Relaxed point defects in Ge3Sn7O20 (Cmmm)

Each is one defect in a periodic cell, named by the atoms that it adds and removes. Nearby atoms may have rearranged, and its site needn't be the most stable one. Unless it was free, the lattice is the bulk crystal's, which may come from another functional.

O in place of one Ge atom (Ge11O81Sn28, charge -1, atomic moments summing to 0.9 μB), loosely relaxed in r2SCAN:
120
Lattice="6.5925 -6.5802 0 -6.5925 -6.5802 0 0 0 -15.5043" pbc="T T T"
O -1.375 -9.874 -15.5
Ge -0.007 -0.005 -15.5
O 0.001 -11.942 -14.083
O -3.387 -8.637 -14.096
O 3.367 -8.639 -14.098
O -0.008 -7.807 -14.083
O -0.012 -5.335 -14.086
O -3.239 -4.554 -14.092
O 3.218 -4.559 -14.092
Sn -3.31 -6.594 -13.973
Sn 3.276 -6.607 -13.968
Sn -0.034 -3.282 -13.975
O -0.006 -1.242 -14.048
Sn 0.044 -9.887 -13.928
O -1.394 -9.87 -12.539
O 1.301 -9.807 -12.451
Sn -0.024 -6.574 -12.468
Sn 3.227 -3.306 -12.459
Sn -0.017 -13.134 -12.408
Sn 3.242 -9.882 -12.434
O -4.526 -6.597 -12.334
O -2.051 -6.64 -12.327
O 2.011 -6.615 -12.306
O 4.492 -6.605 -12.338
O 1.199 -3.36 -12.33
O -1.273 -3.34 -12.336
O -0.038 -11.884 -10.897
O -3.34 -8.509 -10.902
O 3.312 -8.513 -10.871
Ge -3.314 -6.572 -10.867
Ge 3.295 -6.613 -10.862
O -0.019 -5.266 -10.891
O -3.255 -4.687 -10.887
O 3.293 -4.67 -10.882
Ge -0.052 -3.298 -10.882
O 0 -1.437 -10.891
O -0.047 -7.992 -10.782
O -0.44 -9.397 -10.613
Sn 0.001 -13.13 -9.394
O -1.224 -9.549 -9.425
O -4.519 -6.601 -9.387
O -2.042 -6.61 -9.408
O 2.033 -6.584 -9.393
O 4.517 -6.612 -9.411
O 1.202 -3.358 -9.407
O -1.243 -3.34 -9.402
Sn 3.213 -3.286 -9.395
Sn -0.006 -6.509 -9.287
Sn -3.29 -3.311 -9.349
O 1.367 -9.943 -9.17
O -3.288 -8.616 -7.771
Sn 3.323 -6.592 -7.752
O 3.383 -4.553 -7.791
O 0.022 -1.248 -7.768
O -0.102 -11.874 -7.745
Sn 0.118 -9.859 -7.699
O 3.401 -8.602 -7.713
O 0.012 -7.822 -7.715
Sn -3.276 -6.587 -7.748
O -0.005 -5.277 -7.691
O -3.149 -4.583 -7.703
Sn -0.018 -3.255 -7.741
Sn 0.002 -13.146 -6.152
Sn -3.259 -9.876 -6.159
O -1.202 -9.844 -6.091
O -4.532 -6.565 -6.1
O -2.043 -6.621 -6.075
Sn 0.011 -6.578 -6.108
O 2.07 -6.562 -6.096
O 4.546 -6.577 -6.077
Sn -3.252 -3.295 -6.128
O -1.207 -3.263 -6.063
O 1.271 -3.292 -6.105
O 1.292 -9.883 -6.024
O 0.003 -11.788 -4.613
Ge 0.02 -9.874 -4.612
O -3.295 -8.508 -4.628
O 3.304 -8.498 -4.607
O 0.031 -7.954 -4.598
Ge -3.288 -6.588 -4.639
Ge 3.309 -6.582 -4.637
O 0.01 -5.205 -4.602
O -3.261 -4.671 -4.607
O 3.317 -4.658 -4.628
Ge 0.033 -3.279 -4.638
O 0.029 -1.36 -4.624
O -1.232 -9.868 -3.178
O 1.249 -9.884 -3.161
O -4.531 -6.583 -3.191
O -2.048 -6.602 -3.184
O 2.065 -6.569 -3.186
O 4.546 -6.579 -3.185
O -1.224 -3.278 -3.192
O 1.258 -3.291 -3.188
Sn -3.282 -9.873 -3.088
Sn -6.586 -6.58 -3.082
Sn 0.007 -6.585 -3.073
Sn -3.285 -3.294 -3.08
Sn 0.008 -3.29 -1.554
O -0.006 -11.928 -1.455
Sn -0.004 -9.879 -1.521
O -3.301 -8.64 -1.462
O 3.308 -8.635 -1.462
O 0 -7.827 -1.456
Sn -3.295 -6.59 -1.549
Sn 3.307 -6.586 -1.546
O -0.005 -5.345 -1.457
O -3.276 -4.541 -1.464
O 3.294 -4.535 -1.463
O -0.001 -1.239 -1.455
O 1.389 -9.876 -0.026
O -4.673 -6.58 -0.023
O -1.931 -6.606 -0.014
Ge -0.008 -6.588 -0.015
O 1.918 -6.6 -0.02
O 4.661 -6.576 -0.008
Ge -3.29 -3.303 -0.009
O -1.365 -3.295 -0.035
O 1.353 -3.298 -0.019
Ge 3.293 -3.302 -0.01

O in place of one Ge atom (Ge11O81Sn28, charge -3, atomic moments summing to 0.9 μB), loosely relaxed in r2SCAN:
120
Lattice="6.5925 -6.5802 0 -6.5925 -6.5802 0 0 0 -15.5043" pbc="T T T"
Ge 0.009 -6.594 -15.502
O -0.015 -11.961 -14.117
O -3.413 -8.607 -14.124
O 3.368 -8.607 -14.109
O 0.034 -7.803 -14.095
O -0.008 -5.359 -14.06
O -3.185 -4.539 -14.123
O 3.21 -4.538 -14.121
O 0.011 -1.281 -14.123
Sn -3.296 -6.572 -13.981
Sn 3.308 -6.567 -13.977
Sn -0.002 -3.327 -13.986
Sn 0.009 -9.87 -13.895
O -1.383 -9.859 -12.56
O 1.355 -9.976 -12.507
Sn -3.295 -9.859 -12.451
Sn 0.007 -0.052 -12.507
Sn 3.274 -9.869 -12.447
O -4.552 -6.562 -12.355
O -2.077 -6.569 -12.354
Sn 0.004 -6.619 -12.4
O -1.249 -3.276 -12.358
O 1.239 -3.305 -12.354
O 2.095 -6.525 -12.344
O 4.569 -6.548 -12.34
O 0.134 -11.966 -10.857
O -3.382 -8.466 -10.908
O 3.351 -8.475 -10.902
O 0.032 -7.883 -10.926
Ge -3.288 -6.569 -10.873
Ge 3.3 -6.565 -10.866
O -0.017 -5.176 -10.878
O -3.245 -4.665 -10.885
O 3.323 -4.635 -10.858
Ge -0.011 -3.327 -10.883
O 0.012 -1.4 -10.933
O -0.349 -10.757 -10.411
Sn 3.299 -9.858 -9.355
Sn -0.003 -6.705 -9.383
O -4.545 -6.568 -9.402
O -2.073 -6.566 -9.394
O 2.085 -6.551 -9.409
O 4.568 -6.569 -9.411
O 1.224 -3.274 -9.418
O -1.238 -3.234 -9.407
Sn -3.315 -9.809 -9.341
Sn 0.011 -0.15 -9.314
O 1.377 -9.851 -9.176
O -1.496 -9.326 -8.909
O -0.047 -11.935 -7.765
Sn 0.002 -9.876 -7.8
Sn -3.297 -6.585 -7.752
Sn 3.293 -6.568 -7.755
O -0.031 -5.337 -7.78
O -3.67 -8.556 -7.663
O 3.428 -8.571 -7.708
O 0.214 -7.82 -7.675
O -3.161 -4.574 -7.715
O 3.242 -4.559 -7.733
Sn 0.003 -3.339 -7.748
O -0.004 -1.323 -7.679
Sn -3.287 -9.854 -6.16
Sn 3.288 -9.871 -6.153
Sn 0.002 -13.132 -6.135
O -1.237 -9.854 -6.054
O 1.244 -9.922 -6.06
O -2.048 -6.644 -6.086
Sn 0.016 -6.567 -6.144
O 4.547 -6.558 -6.076
O -4.541 -6.488 -6.065
O 2.075 -6.543 -6.061
O 1.23 -3.373 -6.059
O -1.239 -3.301 -6.068
O -0.023 -11.787 -4.593
Ge 0.003 -9.863 -4.641
O -3.335 -8.49 -4.615
O 3.293 -8.493 -4.618
O 0.033 -7.947 -4.61
Ge -3.293 -6.573 -4.645
Ge 3.309 -6.564 -4.644
O -0.03 -5.226 -4.597
O -3.25 -4.658 -4.606
O 3.319 -4.645 -4.61
Ge -0.003 -3.301 -4.647
O 0.025 -1.369 -4.624
O 1.244 -9.881 -3.175
O -1.236 -9.841 -3.173
O -4.532 -6.559 -3.186
O -2.051 -6.607 -3.188
O 2.062 -6.564 -3.188
O 4.543 -6.593 -3.187
O -1.238 -3.271 -3.19
O 1.242 -3.308 -3.192
Sn -3.288 -9.861 -3.089
Sn 3.295 -9.862 -3.09
Sn 0.005 -6.599 -3.078
Sn 0.007 -0.007 -3.091
Sn -3.287 -6.576 -1.553
Sn 3.297 -6.575 -1.553
Sn 0.004 -3.301 -1.561
O -0.01 -11.926 -1.477
Sn 0.003 -9.875 -1.527
O -3.323 -8.625 -1.471
O 3.3 -8.625 -1.47
O 0.021 -7.825 -1.458
O -0.01 -5.354 -1.46
O -3.268 -4.528 -1.476
O 3.302 -4.527 -1.476
O 0.016 -1.244 -1.475
Ge -3.29 -9.866 -0.011
O -1.375 -9.861 -0.03
O 1.384 -9.887 -0.028
Ge 3.297 -9.867 -0.012
Ge -6.589 -6.583 -0.034
O -1.918 -6.612 -0.029
O 1.932 -6.581 -0.03
O 4.672 -6.58 -0.037
O -4.666 -6.549 -0.039
O -1.358 -3.285 -0.046
O 1.358 -3.316 -0.045

O in place of one Sn atom (Ge12O81Sn27, charge -2), loosely relaxed in r2SCAN:
120
Lattice="6.5925 -6.5802 0 -6.5925 -6.5802 0 0 0 -15.5043" pbc="T T T"
O -1.93 -6.584 -15.463
Ge -0.004 -6.593 -15.486
O 1.944 -6.596 -15.5
Ge -6.565 -6.577 -15.429
O 0.098 -1.332 -14.242
O -0.011 -11.928 -14.126
O -3.33 -8.66 -14.078
O 0.033 -7.865 -14.079
O 0.055 -5.346 -14.053
O -3.329 -4.532 -14.069
O 3.376 -8.637 -14.042
Sn 3.365 -6.598 -13.962
O 3.333 -4.555 -14.031
Sn 0.007 -3.259 -13.976
Sn 0 -9.986 -13.942
Sn -3.419 -6.597 -13.908
Sn 0.012 -6.636 -12.457
Sn -3.301 -9.856 -12.423
Sn -3.321 -3.327 -12.425
O -1.258 -9.782 -12.324
O 1.248 -9.757 -12.321
O -4.518 -6.619 -12.258
O -2.012 -6.57 -12.337
O 2.114 -6.596 -12.32
O -1.262 -3.434 -12.335
O 1.221 -3.282 -12.298
O 4.612 -6.562 -12.182
O -0.67 -0.806 -12.172
O 0.003 -11.632 -10.863
Ge -0.013 -9.852 -10.86
O -3.266 -8.522 -10.87
O 3.338 -8.5 -10.876
O 0.012 -7.938 -10.865
Ge -3.324 -6.585 -10.914
O 0.064 -5.265 -10.888
O 3.267 -4.676 -10.878
O -3.314 -4.646 -10.858
Ge -0.046 -3.405 -10.901
O -0.327 -1.379 -10.882
Ge 3.258 -6.596 -10.797
Sn 0.002 -12.993 -9.487
O 1.207 -3.212 -9.462
Sn 3.28 -9.864 -9.356
O -1.267 -9.788 -9.354
O 1.25 -9.758 -9.356
O -4.558 -6.621 -9.422
O -2.078 -6.564 -9.411
O 2.03 -6.607 -9.364
O 4.519 -6.537 -9.377
O -1.256 -3.378 -9.413
Sn 3.285 -3.285 -9.366
Sn -0.034 -6.588 -9.35
Sn -3.329 -6.58 -7.771
O 0.024 -5.275 -7.757
Sn -0.005 -3.234 -7.778
O -0.034 -1.211 -7.831
O 0.009 -11.851 -7.749
Sn -0.006 -9.836 -7.741
O -3.334 -8.598 -7.745
O 3.347 -8.595 -7.739
O -0.029 -7.815 -7.717
Sn 3.299 -6.574 -7.731
O -3.333 -4.558 -7.744
O 3.247 -4.55 -7.748
Sn -0.003 -13.153 -6.175
Sn -3.304 -9.86 -6.142
O -1.25 -9.86 -6.085
Sn 3.295 -9.868 -6.143
O 1.241 -9.838 -6.084
O -4.545 -6.581 -6.097
O -2.068 -6.562 -6.105
O 2.054 -6.582 -6.082
O 4.537 -6.556 -6.086
Sn -0.008 -6.537 -6.138
O -1.241 -3.281 -6.107
O 1.233 -3.26 -6.107
O 0.009 -11.782 -4.634
Ge 0 -9.86 -4.632
O -3.293 -8.493 -4.623
O 3.307 -8.496 -4.622
O -0.007 -7.931 -4.626
Ge -3.299 -6.575 -4.64
Ge 3.3 -6.575 -4.629
O 0.005 -5.192 -4.615
O -3.296 -4.654 -4.625
O 3.286 -4.653 -4.624
Ge -0.001 -3.27 -4.645
O -0.004 -1.358 -4.641
O -1.235 -9.858 -3.187
O 1.244 -9.849 -3.189
O -4.518 -6.578 -3.191
O -2.046 -6.575 -3.194
O 2.058 -6.582 -3.184
O 4.538 -6.573 -3.196
O -1.236 -3.29 -3.197
O 1.247 -3.287 -3.2
Sn -3.29 -9.865 -3.081
Sn -6.579 -6.572 -3.082
Sn 0.005 -6.578 -3.074
Sn -3.291 -3.287 -3.081
O 0.001 -11.918 -1.475
Sn 0.009 -9.881 -1.524
O -3.3 -8.636 -1.463
O 3.322 -8.635 -1.46
O -0.005 -7.821 -1.456
Sn -3.259 -6.582 -1.527
Sn 3.304 -6.586 -1.539
O -0.002 -5.348 -1.455
O -3.3 -4.531 -1.474
O 3.331 -4.539 -1.472
Sn 0.012 -3.275 -1.541
O 0.005 -1.239 -1.492
O -1.382 -9.837 -0.016
O 1.399 -9.825 -0.014
O -4.633 -6.559 -0.05
O 4.661 -6.595 -0.023
O -1.38 -3.37 -0.031
O 1.406 -3.399 -0.039
Ge -3.287 -3.305 -0.003
Ge 3.307 -3.308 -0.005

O in place of one Sn atom (Ge12O81Sn27, charge -4), loosely relaxed in r2SCAN:
120
Lattice="6.5925 -6.5802 0 -6.5925 -6.5802 0 0 0 -15.5043" pbc="T T T"
Ge -3.298 -9.858 -15.485
O -1.974 -6.566 -15.455
Ge -0.031 -6.576 -15.465
O 1.913 -6.593 -15.479
O -1.371 -3.394 -15.486
Ge -3.289 -3.29 -15.479
O -0.5 -1.173 -14.378
O 0.056 -11.848 -14.161
O 3.319 -8.637 -14.062
O -0.015 -7.846 -14.072
O 0.01 -5.35 -14.057
O -3.356 -4.532 -14.065
O 3.286 -4.52 -14.068
O -3.268 -8.641 -14.042
Sn 0.014 -9.918 -13.925
Sn -3.506 -6.6 -13.862
Sn 3.42 -6.583 -13.904
Sn 0.06 -3.304 -13.886
O 0.689 -1.436 -13.511
Sn -0.003 -6.606 -12.417
Sn -3.281 -3.31 -12.406
Sn 3.312 -3.32 -12.394
O -1.244 -9.779 -12.314
O 1.269 -9.772 -12.31
O -2.023 -6.593 -12.331
O 2.021 -6.584 -12.325
O 4.521 -6.563 -12.266
O -1.237 -3.393 -12.317
O -4.502 -6.451 -12.174
O 1.297 -3.589 -12.229
O -3.304 -8.509 -10.863
O 3.306 -8.51 -10.867
Ge -3.287 -6.56 -10.867
Ge 3.343 -6.581 -10.899
O -0.013 -11.638 -10.823
Ge 0.01 -9.872 -10.848
O 0.007 -7.954 -10.846
O -0.054 -5.256 -10.831
O 3.359 -4.656 -10.822
O -3.235 -4.625 -10.823
Ge 0.023 -3.335 -10.83
O 0.053 -1.566 -10.807
Sn -6.574 -6.597 -9.635
O -4.519 -6.563 -9.385
O -2.046 -6.603 -9.363
O 2.065 -6.581 -9.389
O 4.549 -6.614 -9.399
Sn -3.288 -9.853 -9.344
O 1.275 -9.766 -9.341
Sn 3.31 -9.842 -9.341
O -1.256 -9.745 -9.339
Sn 0.01 -6.598 -9.332
O -1.252 -3.385 -9.327
O 1.279 -3.44 -9.321
O 0 -11.897 -7.803
Sn 0.006 -9.891 -7.754
Sn -3.318 -6.565 -7.754
Sn 3.327 -6.567 -7.774
O 0.019 -1.255 -7.792
O -3.337 -8.586 -7.708
O 3.328 -8.585 -7.705
O 0.013 -7.852 -7.696
O -0.004 -5.311 -7.704
O 3.351 -4.551 -7.713
O -3.326 -4.545 -7.709
Sn 0.009 -3.266 -7.744
Sn -0.001 -13.146 -6.219
Sn -3.295 -9.859 -6.132
O -1.242 -9.85 -6.073
O 1.24 -9.85 -6.068
Sn 3.296 -9.859 -6.126
O -4.542 -6.559 -6.072
O -2.067 -6.563 -6.07
Sn -0.001 -6.57 -6.127
O 2.065 -6.563 -6.085
O 4.539 -6.561 -6.083
O -1.242 -3.287 -6.069
O 1.243 -3.288 -6.065
O -0.012 -1.353 -4.657
O -0.002 -11.776 -4.648
Ge -0.006 -9.855 -4.632
O -3.301 -8.484 -4.609
O 3.297 -8.484 -4.607
O -0.014 -7.926 -4.597
Ge -3.31 -6.562 -4.624
Ge 3.296 -6.562 -4.64
O -0.003 -5.192 -4.604
O -3.305 -4.64 -4.597
O 3.281 -4.639 -4.604
Ge -0.005 -3.268 -4.628
O -1.25 -9.848 -3.188
O 1.236 -9.829 -3.183
O -4.539 -6.571 -3.179
O -2.068 -6.559 -3.173
O 2.029 -6.578 -3.194
O 4.507 -6.55 -3.192
O -1.249 -3.283 -3.181
O 1.223 -3.26 -3.176
Sn -3.311 -9.841 -3.069
Sn 3.29 -9.846 -3.064
Sn 6.575 -6.57 -3.123
Sn -0.021 -6.541 -3.062
O 0.01 -11.865 -1.54
Sn -0.009 -9.828 -1.529
O -3.298 -8.611 -1.453
O -0.038 -7.786 -1.456
Sn -3.294 -6.565 -1.501
Sn 3.227 -6.558 -1.533
O -3.318 -4.516 -1.459
O 3.25 -4.5 -1.473
Sn -0.025 -3.234 -1.506
O -0.049 -1.194 -1.518
O 3.351 -8.615 -1.449
O -0.006 -5.316 -1.443
O 4.598 -6.42 -0.093
Ge -0.044 -12.991 -0.012
O -1.388 -9.841 -0.028
O 1.387 -9.787 -0.041
O -4.705 -6.6 -0.043
O 1.372 -3.289 -0.023

O in place of one Sn atom (Ge12O81Sn27, charge -1, atomic moments summing to 0.9 μB), loosely relaxed in r2SCAN:
120
Lattice="6.5925 -6.5802 0 -6.5925 -6.5802 0 0 0 -15.5043" pbc="T T T"
Ge 0.014 -13.122 -15.458
O -1.937 -6.591 -15.458
Ge -0.017 -6.61 -15.495
O 0.122 -1.331 -14.197
O -0.041 -11.961 -14.101
O -3.33 -8.66 -14.071
O 3.346 -8.641 -14.05
O 0.043 -7.881 -14.084
O -3.313 -4.533 -14.062
Sn 3.328 -6.602 -13.995
O 0.055 -5.378 -14.046
O 3.319 -4.56 -14.039
Sn -0.004 -3.328 -13.966
Sn -0.001 -10.001 -13.938
Sn -3.404 -6.596 -13.902
Sn 0.018 -6.672 -12.454
Sn -3.29 -9.867 -12.424
Sn 3.262 -9.899 -12.42
O -1.253 -9.794 -12.323
O 1.241 -9.782 -12.318
O 4.606 -6.697 -12.252
O -4.519 -6.608 -12.262
O -2.006 -6.585 -12.335
O 2.141 -6.593 -12.32
O -1.258 -3.36 -12.333
O 1.226 -3.305 -12.308
O -0.524 -0.534 -12.166
O -0.279 -1.287 -10.998
Ge -0.01 -9.857 -10.851
O -3.273 -8.529 -10.879
O 3.307 -8.501 -10.87
O 0.032 -7.947 -10.862
Ge -3.321 -6.589 -10.912
O 0.049 -5.283 -10.903
O 3.301 -4.69 -10.884
O -3.288 -4.647 -10.864
Ge -0.027 -3.442 -10.911
O -0.025 -11.641 -10.842
Ge 3.264 -6.603 -10.789
O -1.237 -3.303 -9.453
O 1.213 -3.214 -9.484
Sn 0.006 -12.987 -9.446
Sn -3.297 -9.868 -9.367
Sn 3.285 -9.868 -9.356
O -1.261 -9.776 -9.353
O 1.251 -9.785 -9.356
O -4.557 -6.615 -9.423
O -2.077 -6.574 -9.418
O 2.032 -6.591 -9.368
O 4.527 -6.565 -9.383
Sn -0.034 -6.595 -9.346
Sn -3.324 -6.582 -7.768
O 0.005 -5.268 -7.769
O 3.255 -4.552 -7.754
Sn -0.002 -3.23 -7.785
O -0.022 -1.207 -7.83
O 0 -11.846 -7.734
Sn -0.004 -9.831 -7.732
O -3.338 -8.6 -7.749
O 3.34 -8.598 -7.743
O -0.019 -7.812 -7.717
Sn 3.298 -6.577 -7.728
O -3.304 -4.559 -7.75
Sn -0.002 -13.15 -6.163
Sn -3.304 -9.861 -6.142
O -1.251 -9.857 -6.082
Sn 3.296 -9.868 -6.141
O 1.242 -9.841 -6.082
O -4.545 -6.578 -6.096
O -2.068 -6.566 -6.102
O 2.051 -6.577 -6.085
O 4.537 -6.56 -6.086
Sn -0.01 -6.532 -6.137
O -1.239 -3.272 -6.112
O 1.232 -3.26 -6.112
O 0.007 -11.781 -4.626
Ge -0.003 -9.857 -4.631
O -3.299 -8.494 -4.619
O 3.303 -8.495 -4.619
O -0.008 -7.929 -4.624
Ge -3.302 -6.577 -4.637
Ge 3.296 -6.576 -4.634
O 0.001 -5.186 -4.614
O -3.297 -4.657 -4.622
O 3.281 -4.654 -4.621
Ge -0.003 -3.268 -4.648
O -0.004 -1.357 -4.633
O -1.241 -9.86 -3.183
O 1.239 -9.851 -3.183
O -4.524 -6.579 -3.18
O -2.051 -6.575 -3.187
O 2.053 -6.581 -3.187
O 4.537 -6.574 -3.194
O -1.242 -3.282 -3.195
O 1.24 -3.28 -3.193
Sn -3.296 -9.867 -3.08
Sn -6.582 -6.573 -3.081
Sn -0.001 -6.574 -3.077
Sn -3.299 -3.292 -3.081
Sn 3.298 -6.59 -1.555
O -0.01 -11.914 -1.475
Sn 0.001 -9.875 -1.529
O -3.301 -8.638 -1.452
O 3.308 -8.64 -1.453
O -0.014 -7.822 -1.458
Sn -3.267 -6.585 -1.525
O -3.29 -4.534 -1.462
O 3.303 -4.538 -1.457
Sn -0.002 -3.281 -1.548
O 0.001 -1.234 -1.458
O -0.01 -5.346 -1.446
O -1.38 -9.854 -0.007
O 1.384 -9.861 -0.008
O -4.651 -6.569 -0.032
O 1.931 -6.597 -0.014
O 4.66 -6.615 -0.024
Ge -3.3 -3.309 0
O -1.375 -3.341 -0.011
O 1.381 -3.346 -0.015
Ge 3.309 -3.303 0

O in place of one Sn atom (Ge12O81Sn27, charge -3, atomic moments summing to 0.9 μB), loosely relaxed in r2SCAN:
120
Lattice="6.5925 -6.5802 0 -6.5925 -6.5802 0 0 0 -15.5043" pbc="T T T"
Ge 3.29 -9.858 -15.482
Ge -3.294 -9.849 -15.479
O -1.964 -6.578 -15.468
Ge -0.025 -6.602 -15.473
O 1.918 -6.583 -15.477
O -1.364 -3.32 -15.476
O 1.347 -3.255 -15.47
O -0.328 -1.198 -14.275
O 0.012 -11.872 -14.162
O 3.314 -8.627 -14.064
O -0.009 -7.866 -14.077
O -0.015 -5.397 -14.055
O -3.32 -4.516 -14.065
O 3.291 -4.514 -14.071
O -3.3 -8.629 -14.041
Sn 0.002 -9.937 -13.931
Sn -3.43 -6.57 -13.886
Sn 3.362 -6.57 -13.901
Sn 0.018 -3.398 -13.887
O 0.827 -1.344 -13.537
Sn 3.292 -9.869 -12.407
Sn -0.007 -6.646 -12.406
Sn 3.311 -3.315 -12.398
O -1.248 -9.779 -12.319
O 1.254 -9.786 -12.317
O -2.018 -6.605 -12.329
O 2.001 -6.583 -12.32
O 4.498 -6.582 -12.285
O 1.274 -3.555 -12.277
O -1.244 -3.35 -12.327
O -4.491 -6.459 -12.218
O -3.322 -8.513 -10.869
O 3.292 -8.51 -10.863
Ge -3.298 -6.566 -10.873
Ge 3.34 -6.582 -10.9
O 0.073 -1.555 -10.853
O -0.025 -11.65 -10.836
Ge 0.003 -9.888 -10.836
O 0.006 -7.968 -10.835
O -0.055 -5.247 -10.849
O 3.333 -4.655 -10.84
O -3.235 -4.627 -10.845
Ge 0.019 -3.328 -10.822
Sn 0.013 -0.022 -9.637
O -4.524 -6.558 -9.401
O -2.054 -6.601 -9.377
O 2.064 -6.573 -9.392
O 4.545 -6.612 -9.412
Sn -3.292 -9.86 -9.342
Sn 3.304 -9.855 -9.34
O -1.264 -9.761 -9.341
O 1.27 -9.791 -9.345
Sn 0.007 -6.587 -9.33
O -1.253 -3.363 -9.34
O 1.271 -3.43 -9.332
O -0.006 -11.899 -7.807
Sn 0.001 -9.893 -7.751
Sn -3.323 -6.569 -7.756
Sn 3.326 -6.569 -7.771
O 0.018 -1.255 -7.803
O -3.342 -8.589 -7.714
O 3.322 -8.586 -7.712
O 0.01 -7.852 -7.704
O -0.013 -5.305 -7.706
O -3.314 -4.551 -7.711
O 3.34 -4.553 -7.713
Sn 0.004 -3.264 -7.741
Sn -0.002 -13.144 -6.226
Sn -3.297 -9.858 -6.131
O 1.239 -9.852 -6.068
Sn 3.294 -9.856 -6.129
O -1.244 -9.846 -6.07
O -4.543 -6.562 -6.073
O -2.067 -6.572 -6.072
Sn -0.002 -6.572 -6.13
O 2.062 -6.563 -6.081
O 4.537 -6.569 -6.08
O -1.244 -3.279 -6.066
O 1.241 -3.287 -6.062
O -0.006 -1.351 -4.652
O -0.007 -11.778 -4.648
Ge -0.006 -9.855 -4.633
O -3.306 -8.487 -4.6
O 3.294 -8.485 -4.601
O -0.007 -7.924 -4.59
Ge -3.306 -6.565 -4.629
Ge 3.294 -6.563 -4.638
O -0.007 -5.187 -4.603
O -3.297 -4.642 -4.596
O 3.286 -4.641 -4.598
Ge -0.005 -3.265 -4.627
O -1.25 -9.842 -3.181
O 1.236 -9.838 -3.181
O -4.539 -6.566 -3.178
O -2.065 -6.564 -3.167
O 2.038 -6.567 -3.179
O 4.513 -6.558 -3.182
O -1.244 -3.267 -3.169
O 1.227 -3.26 -3.164
Sn -3.307 -9.85 -3.062
Sn 3.292 -9.851 -3.063
Sn 6.579 -6.572 -3.126
Sn -0.013 -6.53 -3.061
O -0.011 -11.854 -1.554
Sn -0.007 -9.819 -1.531
O -0.022 -7.785 -1.457
Sn -3.299 -6.564 -1.509
Sn 3.252 -6.562 -1.522
Sn -0.014 -3.236 -1.506
O -0.033 -1.18 -1.475
O -3.325 -8.614 -1.442
O 3.325 -8.615 -1.446
O -0.007 -5.311 -1.427
O -3.292 -4.513 -1.448
O 3.245 -4.504 -1.447
O 4.629 -6.505 -0.051
Ge -0.039 -12.955 -0.047
O -1.391 -9.835 -0.027
O 1.38 -9.82 -0.032
O -4.701 -6.567 -0.036

O in place of one Sn atom (Ge12O81Sn27, charge +1, atomic moments summing to 0.8 μB), loosely relaxed in r2SCAN:
120
Lattice="6.5925 -6.5802 0 -6.5925 -6.5802 0 0 0 -15.5043" pbc="T T T"
O 1.44 -9.851 -15.492
O -1.949 -6.574 -15.495
Ge -0.005 -6.569 -15.482
O 4.663 -6.531 -15.479
O 1.224 -3.269 -15.501
Ge 3.038 -3.286 -15.479
O -1.416 -9.929 -15.253
O 0.198 -11.965 -14.105
O -0.686 -10.024 -14.05
O -3.427 -8.624 -14.073
O 3.315 -8.627 -14.06
O 0.037 -7.791 -14.125
O -3.288 -4.518 -14.066
O 3.132 -4.534 -14.073
Sn -3.317 -6.557 -13.959
Sn 3.252 -6.595 -13.96
O -0.026 -5.308 -14.045
O -0.039 -1.245 -14.046
Sn -0.162 -3.292 -13.93
O -1.342 -9.943 -12.916
Sn 0.002 -6.652 -12.461
Sn 3.101 -3.287 -12.458
Sn -0.004 -13.141 -12.41
Sn 3.162 -9.87 -12.419
O 4.539 -6.541 -12.351
O -4.543 -6.593 -12.311
O -2.06 -6.599 -12.34
O 2.057 -6.58 -12.303
O -1.343 -3.282 -12.28
O 1.124 -3.273 -12.329
O 1.189 -9.867 -12.234
O -0.028 -11.76 -10.879
O -3.22 -8.529 -10.944
O 3.308 -8.489 -10.863
O -0.041 -7.992 -10.883
Ge -3.276 -6.57 -10.866
Ge 3.316 -6.587 -10.867
O -0.014 -5.237 -10.918
O -3.295 -4.669 -10.863
O 3.364 -4.63 -10.945
Ge -0.047 -3.307 -10.856
O -0.024 -1.364 -10.886
Ge 0.244 -9.87 -10.742
Sn -3.238 -9.872 -9.382
O -1.165 -9.877 -9.425
Sn -6.588 -6.581 -9.359
O -4.528 -6.614 -9.42
O -2.05 -6.599 -9.412
Sn 0.004 -6.577 -9.374
O 2.064 -6.552 -9.422
O 4.543 -6.553 -9.412
O -1.202 -3.303 -9.386
O 1.276 -3.296 -9.443
O 1.332 -9.868 -9.28
Sn -3.221 -3.289 -9.345
O -3.26 -8.61 -7.761
O 0.021 -5.313 -7.755
O 3.328 -4.549 -7.759
Sn 0.061 -3.293 -7.751
O 0.017 -1.271 -7.751
O 0.017 -11.894 -7.742
Sn 0.007 -9.868 -7.696
O 3.346 -8.594 -7.738
O 0.009 -7.844 -7.748
Sn -3.286 -6.585 -7.748
Sn 3.302 -6.574 -7.75
O -3.254 -4.565 -7.737
Sn -3.275 -9.868 -6.134
O -1.228 -9.869 -6.053
O 1.261 -9.864 -6.061
O -4.528 -6.592 -6.086
O -2.046 -6.589 -6.083
Sn 0.007 -6.574 -6.136
O 2.064 -6.568 -6.088
O 4.546 -6.562 -6.085
Sn -3.266 -3.288 -6.134
O -1.207 -3.292 -6.097
O 1.271 -3.287 -6.082
Sn 0.007 -0.006 -6.134
O 0.013 -11.779 -4.608
Ge 0.017 -9.865 -4.604
O -3.28 -8.5 -4.598
O 3.31 -8.487 -4.613
O 0.005 -7.954 -4.603
Ge -3.288 -6.58 -4.633
Ge 3.304 -6.57 -4.635
O 0.012 -5.211 -4.603
O -3.291 -4.663 -4.609
O 3.308 -4.651 -4.598
Ge 0.017 -3.29 -4.644
O 0.007 -1.367 -4.603
O 1.252 -9.865 -3.158
O -4.535 -6.587 -3.165
O -2.053 -6.588 -3.168
O 2.059 -6.571 -3.169
O 4.544 -6.55 -3.171
O -1.25 -3.297 -3.204
O 1.249 -3.286 -3.163
Sn 0.004 -13.135 -3.08
Sn -3.279 -9.864 -3.062
O -1.22 -9.873 -3.105
Sn 3.295 -9.859 -3.087
Sn 0.003 -6.595 -3.07
Sn -0.052 -3.299 -1.578
Sn 0.067 -9.862 -1.487
O 3.318 -8.613 -1.457
Sn -3.289 -6.576 -1.537
Sn 3.308 -6.566 -1.542
O -0.036 -1.232 -1.461
O -0.013 -11.895 -1.411
O -3.272 -8.648 -1.386
O -0.035 -7.843 -1.419
O -0.021 -5.354 -1.442
O -3.324 -4.522 -1.445
O 3.307 -4.498 -1.392
O -4.686 -6.612 -0.012
O 1.929 -6.561 -0.029
Ge -3.272 -3.271 0
O -1.404 -3.279 -0.036
Ge -0.024 -0.041 -0.014
